Relaxed crystal structures

Ca5B2 (C2/c), no spin, relaxed in r2SCAN:
{"group": "C2/c", "cell": {"a": 16.181, "b": 6.53, "c": 7.118, "beta": 99.62}, "sites": [["Ca", "8f", 0.0901, 0.0976, 0.4167], ["Ca", "8f", 0.2115, 0.5694, 0.3298], ["Ca", "4e", 0, 0.5556, 0.25], ["B", "8f", 0.1126, 0.2827, 0.0782]]}

Ca5La (P-6m2), relaxed in r2SCAN:
{"group": "P-6m2", "cell": {"a": 3.918, "c": 19.189}, "sites": [["Ca", "1a", 0, 0, 0], ["Ca", "2g", 0, 0, 0.336], ["Ca", "2h", "1/3", "2/3", 0.1673], ["La", "1d", "1/3", "2/3", 0.5]]}
